Relaxed point defects in La2Ni4GaSi3 (P-4m2)

Each is one defect in a periodic cell, named by the atoms that it adds and removes. Nearby atoms may have rearranged, and its site needn't be the most stable one. Unless it was free, the lattice is the bulk crystal's, which may come from another functional.

One interstitial H atom (Ga2HLa4Ni8Si6), relaxed in r2SCAN with the lattice free:
21
Lattice="-4.1427 -4.1264 -0.0019 0 8.2528 0.0038 0 20.6274 -9.6381" pbc="T T T"
Si -2.07 16.472 -8.584
Si -2.07 20.595 -8.508
La -4.105 14.422 -7.285
La -0.034 22.675 -7.281
H -2.07 18.043 -6.431
Ni -2.07 12.393 -6.082
Ni -2.07 16.503 -6.118
Si -4.132 12.336 -4.84
Si -0.007 12.336 -4.84
Ga -2.07 14.47 -4.835
Ga -2.07 10.341 -4.732
Ni -4.135 6.142 -3.594
Ni -0.005 14.395 -3.59
La -2.07 4.13 -2.412
La -2.07 8.229 -2.413
Si -4.136 6.172 -1.177
Si -0.003 6.172 -1.177
Ni -4.131 -0.017 -0.03
Ni -2.07 2.019 -0.049
Ni -2.07 6.175 -0.026
Ni -0.009 8.236 -0.026
